Relaxed structures from a DFT study of Zn on W's site in W (Im-3m)

They can include metastable forms and reference structures, such as a clean host or a free molecule. Learned potentials proposed many of the starting structures, and made any amorphous part.

A periodic cell (W127Zn), relaxed in PBEsol:
128
Lattice="0 12.6175 0 12.6175 0 0 0 0 -12.6175" pbc="T T T"
W 0 0 -12.582
W 1.592 1.592 -11.057
W 11.026 1.592 -11.057
W 1.592 11.026 -11.057
W 11.027 11.026 -11.057
W 4.735 1.576 -11.041
W 7.883 1.576 -11.041
W 1.576 4.735 -11.04
W 4.731 4.73 -11.041
W 7.888 4.731 -11.042
W 11.042 4.735 -11.041
W 1.576 7.883 -11.041
W 4.731 7.887 -11.042
W 7.888 7.888 -11.041
W 11.042 7.883 -11.041
W 4.736 11.042 -11.041
W 7.884 11.042 -11.041
Zn 0.001 0.003 -9.463
W 3.117 0 -9.465
W 6.31 0 -9.465
W 9.502 0 -9.465
W 0 3.117 -9.465
W 3.155 3.155 -9.465
W 6.309 3.154 -9.465
W 9.463 3.155 -9.465
W 0.001 6.309 -9.465
W 3.154 6.309 -9.465
W 6.309 6.309 -9.465
W 9.465 6.309 -9.465
W 0.001 9.501 -9.465
W 3.155 9.463 -9.465
W 6.309 9.465 -9.465
W 9.464 9.463 -9.465
W 1.593 1.593 -7.873
W 4.736 1.576 -7.889
W 7.884 1.576 -7.889
W 11.026 1.592 -7.873
W 1.576 4.735 -7.889
W 4.731 4.731 -7.888
W 7.887 4.731 -7.888
W 11.042 4.735 -7.889
W 1.576 7.883 -7.889
W 4.731 7.888 -7.888
W 7.888 7.888 -7.888
W 11.042 7.883 -7.889
W 1.592 11.026 -7.874
W 4.735 11.042 -7.89
W 7.883 11.042 -7.89
W 11.027 11.026 -7.874
W 0.001 0 -6.349
W 3.155 0 -6.311
W 6.309 0 -6.312
W 9.464 0 -6.311
W 0.001 3.155 -6.31
W 3.155 3.154 -6.311
W 6.309 3.155 -6.311
W 9.465 3.154 -6.311
W 0 6.309 -6.312
W 3.155 6.309 -6.311
W 6.309 6.309 -6.306
W 9.463 6.309 -6.311
W 0.001 9.463 -6.311
W 3.154 9.465 -6.312
W 6.309 9.463 -6.311
W 9.465 9.464 -6.311
W 1.576 1.576 -4.73
W 4.731 1.577 -4.735
W 7.888 1.577 -4.735
W 11.042 1.576 -4.73
W 1.577 4.731 -4.735
W 4.733 4.733 -4.732
W 7.885 4.733 -4.732
W 11.041 4.731 -4.735
W 1.577 7.888 -4.735
W 4.733 7.885 -4.732
W 7.885 7.885 -4.732
W 11.041 7.888 -4.735
W 1.577 11.042 -4.73
W 4.731 11.041 -4.735
W 7.888 11.041 -4.735
W 11.043 11.042 -4.73
W 0.001 0 -3.156
W 3.154 0 -3.156
W 6.31 0 -3.156
W 9.465 0 -3.156
W 0.001 3.154 -3.156
W 3.155 3.155 -3.156
W 6.309 3.159 -3.156
W 9.464 3.155 -3.156
W 0.001 6.309 -3.156
W 3.16 6.309 -3.156
W 6.309 6.309 -3.156
W 9.459 6.309 -3.156
W 0 9.465 -3.157
W 3.155 9.463 -3.156
W 6.309 9.459 -3.156
W 9.463 9.463 -3.156
W 1.576 1.576 -1.582
W 4.731 1.577 -1.578
W 7.888 1.577 -1.578
W 11.042 1.576 -1.583
W 1.577 4.731 -1.578
W 4.733 4.733 -1.58
W 7.885 4.733 -1.58
W 11.041 4.731 -1.578
W 1.577 7.888 -1.578
W 4.733 7.885 -1.58
W 7.886 7.885 -1.58
W 11.042 7.888 -1.578
W 1.576 11.042 -1.583
W 4.731 11.041 -1.578
W 7.888 11.041 -1.578
W 11.042 11.042 -1.582
W 3.155 0 -0.002
W 6.309 0 0
W 9.464 0 -0.002
W 0 3.154 -0.002
W 3.154 3.154 -0.001
W 6.309 3.155 -0.002
W 9.464 3.154 -0.001
W 0.001 6.309 -0.001
W 3.155 6.309 -0.002
W 6.309 6.309 -0.006
W 9.463 6.309 -0.002
W 0.001 9.463 -0.002
W 3.154 9.464 -0.001
W 6.309 9.463 -0.002
W 9.465 9.464 -0.001
